Relaxed structures from a DFT study of Co substituting for Si at the coincidence interface of B20 CoSi(001) with Ta-terminated WC-type TaN(0001)

They can include metastable forms and reference structures, such as a clean host or a free molecule. Learned potentials proposed many of the starting structures, and made any amorphous part.

A periodic cell (Co81N63Si79Ta84, net moment 7.1 μB), relaxed in r2SCAN with the first 74 atoms held:
307
Lattice="8.7644 0 0 -4.3822 17.5288 0 -0.3116 -1.0505 22.454" pbc="T T T"
Co 3.882 3.992 0.503
Co -0.502 4.121 0.508
Co 3.947 8.681 0.545
Co -0.561 8.758 0.528
Si 7.466 1.862 0.631
Si 3.067 6.29 0.577
Si -1.336 6.476 0.585
Si 2.982 1.716 0.663
Si 3.086 10.933 0.671
Si -1.466 11.014 0.71
Co -0.606 13.179 0.732
Co -0.593 17.106 0.742
Co 4.016 17.264 0.721
Co 4.055 13.082 0.756
Si 3.081 15.164 0.82
Si 1.692 13.062 0.906
Si -1.637 15.138 0.925
Si 1.684 17.248 0.906
Si 1.688 8.6 0.998
Si 1.69 4.043 1.128
Si 6.053 4.155 1.085
Co 0.833 6.434 1.306
Co 5.19 6.435 1.349
Si 6.054 8.641 1.275
Co 0.816 10.894 1.315
Co 5.2 1.917 1.366
Co 0.803 1.946 1.489
Co 0.853 15.151 1.524
Si -2.711 17.23 1.525
Co 5.17 10.843 1.577
Si -2.705 12.961 1.594
Co -3.662 15.147 1.78
N -0.018 4.941 19.437
N -0.019 -0.039 19.543
N 2.909 -0.026 19.532
N 5.828 0.007 19.532
N 7.292 2.448 19.5
N 1.429 2.474 19.473
N 4.379 2.505 19.486
N 2.913 4.954 19.464
N 5.825 4.983 19.461
N -1.473 7.415 19.494
N 1.437 7.44 19.463
N 4.38 7.473 19.518
N 0.001 9.927 19.483
N 2.921 9.933 19.542
N -2.922 9.959 19.544
N -1.463 12.439 19.6
N 1.44 12.474 19.552
N 4.381 12.469 19.633
N -2.93 14.991 19.624
N 0.008 15.025 19.561
N 2.909 14.967 19.618
Ta -1.467 4.138 20.834
Ta 2.89 1.722 20.862
Ta 2.886 6.648 20.875
Ta -1.422 9.074 20.869
Ta 4.372 -0.806 21.004
Ta 7.263 -0.847 20.96
Ta 0.023 1.628 21.005
Ta 5.803 1.726 21.044
Ta 1.437 4.118 21.017
Ta 4.364 4.226 20.956
Ta 0.008 6.552 20.969
Ta 5.821 6.644 21.05
Ta 1.441 9.048 21.025
Ta 4.381 9.159 21.033
Ta 0.008 11.543 21.02
Ta 2.894 11.606 20.99
Ta -1.439 14.159 20.99
Ta 1.46 -0.855 21.132
Ta 1.414 14.095 21.057
Ta -2.907 11.592 21.153
Ta 4.412 14.145 21.185
Co -1.414 5.434 2.617
Co 2.984 5.399 2.648
Co 7.303 0.982 2.731
Si 3.866 3.243 2.727
Si -0.535 3.279 2.724
Si -0.497 7.73 2.703
Si 3.849 7.706 2.716
Co 2.942 9.845 2.706
Co -1.389 9.894 2.745
Co 3.013 1.013 2.82
Si -0.474 12.104 2.867
Si 3.822 12.08 2.908
Co 2.918 14.161 2.888
Si -0.503 16.388 2.943
Co -1.394 14.207 2.99
Si 3.797 16.435 2.959
Si 0.841 5.487 3.455
Si 5.229 5.485 3.474
Si 0.834 9.894 3.526
Si 0.826 1.076 3.631
Si 5.219 1.054 3.593
Co 1.726 3.21 3.612
Co 6.104 3.208 3.558
Co 1.718 7.644 3.58
Co 6.116 7.644 3.569
Si 5.225 9.877 3.621
Si 0.833 14.222 3.723
Co -2.659 12.01 3.794
Co 1.707 12 3.798
Si -3.556 14.237 3.829
Co 1.717 16.341 3.812
Co -2.667 16.369 3.837
Co -0.486 4.166 4.823
Co 3.931 4.159 4.834
Si -1.34 6.315 4.869
Si 3.037 6.305 4.863
Co 3.912 8.537 4.887
Co -0.478 8.561 4.879
Co 3.92 -0.23 5.042
Co 8.264 -0.201 5.023
Si 3.033 1.912 4.976
Si 7.39 1.922 4.961
Si -1.333 10.684 5.04
Si 3.029 10.661 5.033
Co -0.475 12.914 5.092
Co 3.89 12.908 5.081
Si 3.014 15.049 5.162
Si -1.357 15.061 5.175
Si 1.641 4.127 5.688
Si 6.06 4.103 5.699
Co 0.771 6.356 5.734
Co 5.199 6.369 5.748
Si 1.654 8.494 5.737
Co 0.747 1.964 5.828
Co 5.197 1.959 5.829
Si 6.069 8.494 5.764
Si 1.625 -0.27 5.913
Co 0.769 10.726 5.921
Co 5.173 10.723 5.915
Si 1.653 17.246 5.906
Si 1.653 12.85 5.953
Si -2.722 12.858 5.969
Co -3.627 15.115 6.043
Co 0.791 15.1 6.033
Si 3.862 3.295 7.035
Co -1.399 5.416 7
Co 2.974 5.432 6.97
Co 7.374 1.041 7.14
Co 2.963 1.07 7.123
Si 3.864 7.657 7.098
Co 2.958 9.769 7.135
Si -0.529 3.304 7.161
Si -0.528 7.644 7.165
Co -1.402 9.768 7.17
Si -0.528 12.027 7.344
Si 3.858 11.996 7.326
Co -1.441 14.184 7.313
Co 2.962 14.161 7.301
Si -0.544 16.446 7.292
Si 3.849 16.436 7.437
Si 5.272 5.497 7.844
Co 1.702 3.284 7.889
Si 0.8 5.463 7.872
Co 1.677 7.601 7.939
Si 0.796 1.17 8.038
Si 5.241 1.154 8.003
Co 6.154 3.236 7.99
Co 6.15 7.569 8.037
Si 0.821 9.801 8.035
Si 5.25 9.829 8.026
Co -2.656 11.95 8.204
Co 1.734 11.934 8.171
Si -3.616 14.283 8.205
Si 0.875 14.252 8.183
Co 1.721 16.437 8.169
Co -2.689 16.464 8.16
Co 3.966 4.206 9.056
Si 3.02 6.291 9.213
Co 3.916 8.515 9.235
Co 3.9 -0.101 9.331
Si 3.017 2.034 9.309
Co -0.533 4.227 9.342
Co -0.509 8.495 9.424
Co 3.887 12.828 9.509
Co -0.487 12.945 9.485
Co 8.279 -0.013 9.577
Si -1.397 15.172 9.584
Si 3.019 10.57 9.663
Si -1.353 10.715 9.789
Si 1.956 4.243 9.939
Si -1.381 6.319 9.936
Co 2.923 15.042 9.941
Si 7.372 2.128 9.97
Si 5.983 4.271 10.034
Co 5.041 2.166 10.127
Co 0.914 2.26 10.149
Co 0.92 6.226 10.068
Co 5.015 6.337 10.081
Si 1.793 8.317 10.096
Si 5.984 -0.09 10.224
Si 1.764 0.062 10.193
Si 5.976 8.405 10.169
Si -2.72 12.986 10.249
Co 0.839 10.521 10.285
Co 5.196 10.639 10.299
Si 1.661 12.848 10.25
Co 0.647 15.214 10.325
Co -3.493 15.285 10.349
Ta 4.342 4.153 12.12
Ta 2.894 6.633 12.135
Ta 2.904 1.6 12.166
Ta 7.323 4.065 12.24
Ta 4.328 9.141 12.244
Ta -1.45 9.251 12.225
Ta -0.018 1.539 12.284
Ta 5.853 1.596 12.331
Ta 1.404 4.145 12.307
Ta -0.034 6.675 12.281
Ta 5.871 6.653 12.305
Ta 2.923 11.633 12.264
Ta 0 11.758 12.305
Ta 4.349 14.083 12.321
Ta -1.459 14.184 12.252
Ta 2.925 16.592 12.29
Ta -0.023 16.682 12.294
Ta 1.459 9.234 12.394
Ta -2.939 11.668 12.439
Ta 1.467 14.181 12.421
Ta -2.972 16.598 12.444
N 1.445 2.427 13.706
N 4.362 2.458 13.679
N -0.035 4.997 13.735
N 2.908 4.977 13.666
N 5.829 4.951 13.678
N -1.474 7.519 13.735
N 1.449 7.483 13.726
N 4.374 7.476 13.713
N -0.02 -0.084 13.825
N 5.826 -0.076 13.775
N 2.901 -0.045 13.776
N 7.305 2.453 13.756
N -0.022 10.024 13.773
N 2.928 9.988 13.785
N 5.825 9.968 13.765
N -1.466 12.508 13.815
N 1.451 12.475 13.808
N 4.378 12.465 13.845
N -2.935 14.939 13.811
N -0.023 15.001 13.793
N 2.929 14.964 13.829
Ta 2.908 1.627 15.149
Ta 1.445 4.13 15.145
Ta 4.367 4.13 15.111
Ta 7.288 4.13 15.148
Ta 2.911 6.639 15.127
Ta -0.013 1.619 15.189
Ta 5.827 1.621 15.182
Ta -0.014 6.648 15.16
Ta 5.828 6.638 15.157
Ta -1.473 9.15 15.18
Ta 1.45 9.145 15.206
Ta 4.373 9.139 15.189
Ta 2.914 11.647 15.231
Ta -0.011 11.656 15.228
Ta -1.47 14.15 15.237
Ta 2.908 16.643 15.227
Ta -0.015 16.653 15.213
Ta -2.929 11.646 15.26
Ta 1.451 14.146 15.257
Ta 4.373 14.139 15.261
Ta -2.933 16.641 15.251
N 1.447 2.462 16.607
N 4.368 2.467 16.598
N 7.289 2.455 16.616
N -0.011 4.963 16.592
N 2.909 4.964 16.577
N 5.823 4.966 16.585
N -1.477 7.466 16.61
N 1.451 7.466 16.606
N 4.371 7.468 16.608
N -0.009 9.975 16.644
N -0.013 -0.05 16.671
N 2.909 -0.043 16.654
N 5.829 -0.042 16.657
N 2.917 9.973 16.656
N 5.83 9.971 16.659
N -1.471 12.48 16.696
N 1.454 12.476 16.686
N 4.374 12.477 16.71
N -2.933 14.974 16.709
N -0.013 14.984 16.687
N 2.916 14.975 16.703
Ta 2.908 1.633 18.048
Ta -1.479 4.129 18.024
Ta 1.448 4.132 18.044
Ta 4.369 4.139 18.033
Ta -0.013 6.624 18.045
Ta 2.911 6.629 18.032
Ta -0.016 1.624 18.078
Ta 5.827 1.635 18.08
Ta 5.827 6.633 18.062
Ta -1.473 9.127 18.065
Ta 1.455 9.13 18.086
Ta 4.376 9.135 18.099
Ta -0.007 11.636 18.118
Ta 2.916 11.636 18.13
Ta -1.468 14.146 18.148
Ta 1.452 14.147 18.145
Ta -2.935 16.652 18.146
Ta -0.011 16.664 18.111
Ta 2.909 16.651 18.119
Ta -2.93 11.64 18.163
Ta 4.375 14.143 18.186

A periodic cell (Co81N63Si79Ta84, net moment 4.9 μB), relaxed in r2SCAN with the first 74 atoms held:
307
Lattice="8.7644 0 0 -4.3822 17.5288 0 -0.3116 -1.0505 22.454" pbc="T T T"
Co 3.882 3.992 0.503
Co -0.502 4.121 0.508
Co 3.947 8.681 0.545
Co -0.561 8.758 0.528
Si 7.466 1.862 0.631
Si 3.067 6.29 0.577
Si -1.336 6.476 0.585
Si 2.982 1.716 0.663
Si 3.086 10.933 0.671
Si -1.466 11.014 0.71
Co -0.606 13.179 0.732
Co -0.593 17.106 0.742
Co 4.016 17.264 0.721
Co 4.055 13.082 0.756
Si 3.081 15.164 0.82
Si 1.692 13.062 0.906
Si -1.637 15.138 0.925
Si 1.684 17.248 0.906
Si 1.688 8.6 0.998
Si 1.69 4.043 1.128
Si 6.053 4.155 1.085
Co 0.833 6.434 1.306
Co 5.19 6.435 1.349
Si 6.054 8.641 1.275
Co 0.816 10.894 1.315
Co 5.2 1.917 1.366
Co 0.803 1.946 1.489
Co 0.853 15.151 1.524
Si -2.711 17.23 1.525
Co 5.17 10.843 1.577
Si -2.705 12.961 1.594
Co -3.662 15.147 1.78
N -0.018 4.941 19.437
N -0.019 -0.039 19.543
N 2.909 -0.026 19.532
N 5.828 0.007 19.532
N 7.292 2.448 19.5
N 1.429 2.474 19.473
N 4.379 2.505 19.486
N 2.913 4.954 19.464
N 5.825 4.983 19.461
N -1.473 7.415 19.494
N 1.437 7.44 19.463
N 4.38 7.473 19.518
N 0.001 9.927 19.483
N 2.921 9.933 19.542
N -2.922 9.959 19.544
N -1.463 12.439 19.6
N 1.44 12.474 19.552
N 4.381 12.469 19.633
N -2.93 14.991 19.624
N 0.008 15.025 19.561
N 2.909 14.967 19.618
Ta -1.467 4.138 20.834
Ta 2.89 1.722 20.862
Ta 2.886 6.648 20.875
Ta -1.422 9.074 20.869
Ta 4.372 -0.806 21.004
Ta 7.263 -0.847 20.96
Ta 0.023 1.628 21.005
Ta 5.803 1.726 21.044
Ta 1.437 4.118 21.017
Ta 4.364 4.226 20.956
Ta 0.008 6.552 20.969
Ta 5.821 6.644 21.05
Ta 1.441 9.048 21.025
Ta 4.381 9.159 21.033
Ta 0.008 11.543 21.02
Ta 2.894 11.606 20.99
Ta -1.439 14.159 20.99
Ta 1.46 -0.855 21.132
Ta 1.414 14.095 21.057
Ta -2.907 11.592 21.153
Ta 4.412 14.145 21.185
Co -1.418 5.433 2.617
Co 2.971 5.406 2.648
Co 7.322 0.995 2.734
Si 3.868 3.24 2.732
Si -0.534 3.274 2.728
Si -0.509 7.724 2.7
Si 3.853 7.707 2.715
Co 2.934 9.84 2.708
Co -1.393 9.889 2.747
Co 3.017 1.011 2.827
Si -0.479 12.102 2.857
Si 3.824 12.085 2.909
Co 2.931 14.17 2.884
Si -0.499 16.391 2.94
Co -1.39 14.208 2.984
Si 3.802 16.444 2.964
Si 0.832 5.472 3.458
Si 5.226 5.481 3.478
Si 0.827 9.898 3.522
Si 0.826 1.079 3.643
Si 5.231 1.06 3.593
Co 1.726 3.209 3.62
Co 6.115 3.209 3.575
Co 1.714 7.62 3.586
Co 6.109 7.645 3.571
Si 5.225 9.88 3.624
Si 0.841 14.222 3.705
Co -2.657 12.009 3.786
Co 1.699 11.995 3.782
Si -3.558 14.235 3.821
Co 1.712 16.343 3.813
Co -2.664 16.379 3.835
Co -0.483 4.174 4.841
Co 3.927 4.155 4.839
Si -1.351 6.315 4.867
Si 3.044 6.302 4.872
Co 3.905 8.544 4.885
Co -0.468 8.553 4.868
Co 3.938 -0.232 5.045
Co 8.277 -0.207 5.045
Si 3.033 1.905 4.989
Si 7.408 1.918 4.979
Si -1.333 10.682 5.036
Si 3.032 10.671 5.034
Co -0.45 12.913 5.08
Co 3.888 12.904 5.08
Si -1.346 15.065 5.147
Si 3.026 15.052 5.147
Si 1.649 4.115 5.702
Si 6.057 4.11 5.706
Co 0.752 6.36 5.737
Co 5.195 6.371 5.743
Si 1.657 8.502 5.742
Co 5.207 1.965 5.831
Si 6.067 8.496 5.767
Si 1.643 -0.274 5.922
Si 6.053 -0.275 5.908
Co 0.767 1.951 5.872
Co 0.777 10.735 5.913
Co 5.175 10.728 5.923
Si -2.722 12.853 5.943
Si 1.667 12.851 5.936
Co -3.609 15.108 6.027
Co 0.798 15.118 6.022
Co -1.383 5.413 7.004
Co 2.974 5.439 6.974
Si 3.862 3.292 7.051
Si 3.872 7.673 7.099
Co 2.955 9.788 7.139
Co 7.382 1.04 7.175
Co 2.971 1.058 7.155
Si -0.511 3.296 7.186
Si -0.532 7.656 7.175
Co -1.404 9.778 7.163
Si -0.522 12.028 7.345
Si 3.857 12.019 7.329
Co -1.423 14.165 7.254
Co 2.938 14.173 7.286
Si -0.544 16.429 7.3
Si 3.875 16.45 7.382
Si 5.27 5.511 7.844
Co 1.714 3.286 7.915
Si 0.811 5.472 7.884
Co 1.674 7.613 7.931
Si 5.255 1.183 7.994
Co 6.159 3.259 7.998
Co 6.143 7.586 8.039
Si 0.815 9.817 8.035
Si 5.261 9.852 8.033
Si 0.843 1.127 8.131
Co -2.673 16.406 8.149
Co -2.639 11.987 8.207
Co 1.718 11.955 8.164
Si 0.812 14.236 8.16
Si -3.548 14.259 8.161
Co 1.762 16.39 8.187
Co 3.964 4.215 9.065
Si 3.025 6.314 9.203
Co 3.922 8.54 9.232
Co 3.99 -0.094 9.306
Co -0.527 4.252 9.344
Si 2.99 1.997 9.37
Co -0.509 8.511 9.42
Co 8.208 -0.075 9.545
Co -0.53 12.984 9.517
Co 3.833 12.954 9.481
Si 3.017 10.609 9.645
Si -1.363 10.732 9.812
Si 7.373 2.13 9.907
Si -1.377 6.346 9.935
Si 2.96 15.104 9.852
Si -1.445 15.486 9.918
Si 1.967 4.278 9.953
Si 5.99 4.308 10.033
Co 5.045 2.199 10.139
Co 0.928 6.262 10.076
Co 5.012 6.36 10.078
Si 1.808 8.351 10.08
Si 6.005 -0.031 10.225
Co 0.879 2.335 10.197
Si 5.975 8.432 10.168
Co 1.798 0.127 10.289
Co 0.836 10.525 10.288
Co 5.179 10.672 10.289
Si 1.614 12.798 10.259
Si -2.768 13.006 10.26
Co -3.617 15.24 10.316
Co 0.735 15.198 10.306
Ta 4.346 4.167 12.124
Ta 2.892 6.631 12.136
Ta 2.9 1.648 12.192
Ta 7.319 4.054 12.238
Ta 4.323 9.143 12.241
Ta -1.449 9.246 12.23
Ta -0.032 1.531 12.28
Ta 5.842 1.595 12.34
Ta 1.393 4.157 12.317
Ta 5.872 6.65 12.303
Ta -0.043 6.665 12.289
Ta 2.925 11.637 12.258
Ta 0.001 11.746 12.323
Ta 4.343 14.075 12.341
Ta -1.461 14.157 12.27
Ta 2.922 16.569 12.276
Ta -0.039 16.694 12.268
Ta 1.456 9.226 12.395
Ta -2.943 11.661 12.447
Ta 1.475 14.177 12.421
Ta -2.946 16.608 12.37
N 1.443 2.431 13.71
N 4.367 2.461 13.694
N -0.039 4.993 13.744
N 2.906 4.98 13.672
N 5.827 4.951 13.683
N -1.476 7.516 13.739
N 1.446 7.48 13.728
N 4.373 7.477 13.711
N -0.002 -0.09 13.799
N 2.906 -0.051 13.76
N 5.825 -0.078 13.767
N 7.299 2.45 13.761
N -0.023 10.021 13.78
N 2.924 9.987 13.782
N 5.826 9.965 13.768
N -1.469 12.501 13.822
N 1.451 12.472 13.816
N -2.938 14.939 13.802
N -0.018 14.994 13.783
N 2.929 14.956 13.84
N 4.38 12.459 13.853
Ta 2.908 1.624 15.15
Ta 1.443 4.129 15.149
Ta 4.366 4.13 15.116
Ta 2.909 6.638 15.128
Ta -0.012 1.615 15.183
Ta 5.827 1.619 15.184
Ta 7.286 4.128 15.151
Ta -0.016 6.647 15.164
Ta 5.827 6.638 15.158
Ta -1.474 9.148 15.184
Ta 1.449 9.143 15.207
Ta 4.372 9.137 15.188
Ta 2.913 11.644 15.234
Ta -0.011 11.653 15.234
Ta -1.47 14.149 15.236
Ta -2.932 16.637 15.231
Ta -0.014 16.65 15.205
Ta 2.911 16.642 15.218
Ta -2.929 11.643 15.265
Ta 1.451 14.145 15.259
Ta 4.374 14.138 15.266
N 2.908 -0.046 16.647
N 1.446 2.46 16.607
N 4.368 2.466 16.599
N 7.29 2.453 16.616
N -0.012 4.962 16.595
N 2.909 4.964 16.579
N 5.822 4.965 16.587
N -1.478 7.464 16.612
N 1.451 7.465 16.608
N 4.37 7.468 16.609
N -0.009 9.973 16.647
N -0.011 -0.053 16.663
N 5.83 -0.045 16.652
N 2.917 9.971 16.657
N 5.829 9.969 16.661
N -1.471 12.48 16.698
N 1.454 12.475 16.689
N 4.374 12.476 16.713
N -2.932 14.975 16.706
N -0.013 14.984 16.685
N 2.917 14.976 16.702
Ta 2.908 1.631 18.047
Ta -1.479 4.127 18.025
Ta 1.447 4.13 18.046
Ta 4.369 4.138 18.034
Ta -0.013 6.623 18.047
Ta 2.911 6.628 18.033
Ta -0.016 1.622 18.076
Ta 5.828 1.633 18.08
Ta 5.827 6.632 18.063
Ta -1.473 9.126 18.067
Ta 1.455 9.129 18.087
Ta 4.375 9.134 18.1
Ta -0.007 11.636 18.12
Ta 2.916 11.636 18.131
Ta -1.468 14.147 18.148
Ta 1.452 14.148 18.145
Ta -2.934 16.651 18.141
Ta -0.011 16.664 18.108
Ta 2.909 16.651 18.116
Ta -2.93 11.639 18.164
Ta 4.375 14.143 18.187

A periodic cell (Co81N63Si79Ta84, net moment 3.1 μB), relaxed in r2SCAN with the first 74 atoms held:
307
Lattice="8.7644 0 0 -4.3822 17.5288 0 -0.3116 -1.0505 22.454" pbc="T T T"
Co 3.882 3.992 0.503
Co -0.502 4.121 0.508
Co 3.947 8.681 0.545
Co -0.561 8.758 0.528
Si 7.466 1.862 0.631
Si 3.067 6.29 0.577
Si -1.336 6.476 0.585
Si 2.982 1.716 0.663
Si 3.086 10.933 0.671
Si -1.466 11.014 0.71
Co -0.606 13.179 0.732
Co -0.593 17.106 0.742
Co 4.016 17.264 0.721
Co 4.055 13.082 0.756
Si 3.081 15.164 0.82
Si 1.692 13.062 0.906
Si -1.637 15.138 0.925
Si 1.684 17.248 0.906
Si 1.688 8.6 0.998
Si 1.69 4.043 1.128
Si 6.053 4.155 1.085
Co 0.833 6.434 1.306
Co 5.19 6.435 1.349
Si 6.054 8.641 1.275
Co 0.816 10.894 1.315
Co 5.2 1.917 1.366
Co 0.803 1.946 1.489
Co 0.853 15.151 1.524
Si -2.711 17.23 1.525
Co 5.17 10.843 1.577
Si -2.705 12.961 1.594
Co -3.662 15.147 1.78
N -0.018 4.941 19.437
N -0.019 -0.039 19.543
N 2.909 -0.026 19.532
N 5.828 0.007 19.532
N 7.292 2.448 19.5
N 1.429 2.474 19.473
N 4.379 2.505 19.486
N 2.913 4.954 19.464
N 5.825 4.983 19.461
N -1.473 7.415 19.494
N 1.437 7.44 19.463
N 4.38 7.473 19.518
N 0.001 9.927 19.483
N 2.921 9.933 19.542
N -2.922 9.959 19.544
N -1.463 12.439 19.6
N 1.44 12.474 19.552
N 4.381 12.469 19.633
N -2.93 14.991 19.624
N 0.008 15.025 19.561
N 2.909 14.967 19.618
Ta -1.467 4.138 20.834
Ta 2.89 1.722 20.862
Ta 2.886 6.648 20.875
Ta -1.422 9.074 20.869
Ta 4.372 -0.806 21.004
Ta 7.263 -0.847 20.96
Ta 0.023 1.628 21.005
Ta 5.803 1.726 21.044
Ta 1.437 4.118 21.017
Ta 4.364 4.226 20.956
Ta 0.008 6.552 20.969
Ta 5.821 6.644 21.05
Ta 1.441 9.048 21.025
Ta 4.381 9.159 21.033
Ta 0.008 11.543 21.02
Ta 2.894 11.606 20.99
Ta -1.439 14.159 20.99
Ta 1.46 -0.855 21.132
Ta 1.414 14.095 21.057
Ta -2.907 11.592 21.153
Ta 4.412 14.145 21.185
Co -1.411 5.437 2.614
Co 2.98 5.41 2.647
Co 7.319 0.999 2.732
Si 3.874 3.243 2.731
Si -0.537 3.278 2.726
Si -0.51 7.724 2.699
Si 3.859 7.708 2.717
Co 2.93 9.845 2.702
Co -1.392 9.891 2.747
Co 3.018 1.006 2.823
Si -0.485 12.104 2.862
Si 3.828 12.088 2.907
Co 2.926 14.168 2.884
Si -0.494 16.392 2.942
Co -1.394 14.212 2.986
Si 3.789 16.441 2.957
Si 0.837 5.474 3.448
Si 5.235 5.484 3.477
Si 0.825 9.896 3.526
Si 0.823 1.085 3.629
Si 5.23 1.056 3.593
Co 1.731 3.218 3.605
Co 6.106 3.214 3.574
Co 1.718 7.625 3.587
Co 6.107 7.65 3.578
Si 5.228 9.882 3.628
Si 0.837 14.231 3.713
Co -2.659 12.011 3.79
Co 1.703 11.984 3.771
Si -3.564 14.232 3.822
Co 1.71 16.346 3.81
Co -2.67 16.37 3.84
Co -0.476 4.18 4.838
Co 3.937 4.165 4.839
Si -1.348 6.318 4.86
Si 3.062 6.308 4.866
Co 3.911 8.545 4.89
Co -0.461 8.553 4.869
Co 3.92 -0.226 5.041
Co 8.289 -0.213 5.039
Si 3.037 1.915 4.976
Si 7.4 1.92 4.958
Si -1.331 10.687 5.04
Si 3.036 10.674 5.041
Co -0.455 12.91 5.077
Co 3.889 12.899 5.081
Si 3.015 15.048 5.148
Si -1.344 15.064 5.162
Si 1.654 4.119 5.681
Si 6.058 4.103 5.716
Co 0.769 6.375 5.728
Si 1.667 8.514 5.739
Co 0.765 1.963 5.829
Co 5.202 1.963 5.833
Co 5.205 6.363 5.785
Si 6.071 8.494 5.771
Si 1.643 -0.266 5.915
Co 0.782 10.735 5.916
Co 5.179 10.733 5.928
Si 1.667 12.861 5.94
Si 1.651 17.239 5.905
Si -2.715 12.863 5.95
Co -3.612 15.123 6.022
Co 0.789 15.107 6.019
Si 3.874 3.303 7.044
Co -1.375 5.42 6.986
Co 2.964 5.435 6.967
Co 7.364 1.042 7.127
Co 2.963 1.073 7.133
Si -0.522 3.297 7.144
Si 3.877 7.665 7.105
Co 2.96 9.79 7.148
Si -0.527 7.658 7.169
Co -1.399 9.778 7.166
Si -0.522 12.032 7.333
Si 3.86 12.027 7.34
Co -1.428 14.184 7.294
Co 2.966 14.179 7.288
Si -0.532 16.451 7.301
Si 3.86 16.461 7.384
Co 1.719 3.283 7.883
Si 0.819 5.488 7.86
Si 5.342 5.464 7.931
Co 1.683 7.615 7.927
Si 0.78 1.171 8.036
Si 5.241 1.161 8.008
Co 6.166 3.242 8.014
Co 6.151 7.574 8.03
Si 0.814 9.816 8.04
Si 5.265 9.851 8.036
Co -2.641 11.981 8.204
Co 1.719 11.961 8.165
Si -3.563 14.277 8.162
Si 0.84 14.252 8.151
Co 1.755 16.422 8.202
Co -2.685 16.463 8.162
Co 3.933 4.209 9.06
Si 3.002 6.297 9.201
Co 3.926 8.534 9.226
Co 3.89 -0.093 9.347
Si 2.989 2.032 9.317
Co -0.425 4.233 9.258
Co -0.517 8.483 9.424
Co -0.512 12.972 9.49
Co 3.85 12.973 9.502
Co 8.217 -0.023 9.553
Si 3.019 10.61 9.643
Si -1.384 15.202 9.63
Si -1.364 10.711 9.794
Si 1.929 4.254 9.938
Si 2.982 15.123 9.874
Si 7.324 2.251 10.02
Si -1.393 6.247 9.962
Co 4.995 2.183 10.13
Co 0.888 2.257 10.146
Co 0.921 6.268 10.085
Co 4.967 6.362 10.082
Si 1.809 8.351 10.078
Si 5.967 -0.023 10.226
Si 1.713 0.06 10.182
Co 6.035 4.333 10.222
Si 5.982 8.409 10.167
Co 0.832 10.519 10.284
Co 5.182 10.662 10.289
Si 1.62 12.801 10.26
Si -2.757 12.992 10.26
Co 0.734 15.212 10.309
Co -3.549 15.28 10.331
Ta 4.309 4.121 12.124
Ta 2.894 6.625 12.142
Ta 2.89 1.582 12.161
Ta 7.324 4.087 12.241
Ta 4.327 9.133 12.238
Ta -1.445 9.244 12.227
Ta -1.457 14.169 12.249
Ta -0.031 1.534 12.28
Ta 5.848 1.604 12.329
Ta 1.397 4.139 12.312
Ta 5.873 6.625 12.299
Ta -0.03 6.669 12.29
Ta 2.928 11.635 12.256
Ta 0.001 11.748 12.319
Ta 4.352 14.079 12.338
Ta 2.921 16.576 12.287
Ta -0.014 16.678 12.292
Ta 1.461 9.226 12.394
Ta -2.938 11.659 12.445
Ta 1.479 14.174 12.423
Ta -2.973 16.593 12.445
N 1.439 2.42 13.706
N 4.354 2.456 13.677
N 5.828 4.943 13.68
N 2.906 4.976 13.676
N -1.478 7.514 13.736
N 1.448 7.48 13.732
N 4.375 7.47 13.708
N -0.018 -0.089 13.826
N 2.901 -0.054 13.772
N 5.825 -0.078 13.775
N 7.299 2.452 13.758
N -0.029 4.997 13.753
N -0.021 10.021 13.777
N 2.928 9.986 13.78
N 5.829 9.961 13.765
N -1.466 12.504 13.818
N 1.451 12.471 13.813
N 4.382 12.459 13.85
N -2.933 14.932 13.816
N -0.016 14.991 13.788
N 2.931 14.958 13.841
Ta 2.906 1.622 15.148
Ta 1.444 4.127 15.149
Ta 4.364 4.126 15.113
Ta 2.911 6.636 15.129
Ta -0.016 1.615 15.188
Ta 5.826 1.618 15.182
Ta 7.288 4.127 15.151
Ta -0.014 6.647 15.166
Ta 5.827 6.635 15.156
Ta -1.473 9.146 15.182
Ta 1.451 9.142 15.206
Ta 4.374 9.135 15.186
Ta 2.915 11.643 15.232
Ta -0.01 11.652 15.232
Ta -1.468 14.146 15.238
Ta -0.014 16.649 15.211
Ta 2.908 16.64 15.228
Ta -2.928 11.642 15.263
Ta 1.452 14.143 15.26
Ta 4.375 14.135 15.268
Ta -2.932 16.636 15.251
N 1.446 2.459 16.607
N 4.367 2.464 16.598
N 7.288 2.452 16.617
N -0.01 4.961 16.595
N 2.909 4.962 16.579
N 5.822 4.964 16.586
N -1.478 7.464 16.611
N 1.452 7.465 16.609
N 4.37 7.467 16.609
N -0.008 9.972 16.646
N -0.013 -0.053 16.671
N 2.909 -0.046 16.653
N 5.829 -0.045 16.656
N 2.918 9.97 16.656
N 5.83 9.967 16.66
N -1.471 12.478 16.698
N 1.455 12.473 16.688
N 4.374 12.474 16.712
N -2.932 14.971 16.711
N -0.012 14.982 16.687
N 2.917 14.973 16.705
Ta 2.908 1.631 18.047
Ta -1.479 4.127 18.024
Ta 1.447 4.13 18.046
Ta 4.369 4.137 18.033
Ta -0.013 6.623 18.047
Ta 2.911 6.628 18.033
Ta -0.016 1.622 18.078
Ta 5.827 1.633 18.08
Ta 5.827 6.632 18.062
Ta -1.473 9.125 18.066
Ta 1.456 9.129 18.086
Ta 4.376 9.134 18.099
Ta -0.007 11.635 18.12
Ta 2.917 11.635 18.131
Ta -1.467 14.145 18.149
Ta 1.452 14.146 18.146
Ta -2.934 16.65 18.146
Ta -0.011 16.663 18.111
Ta 2.909 16.651 18.119
Ta -2.929 11.638 18.164
Ta 4.375 14.142 18.188
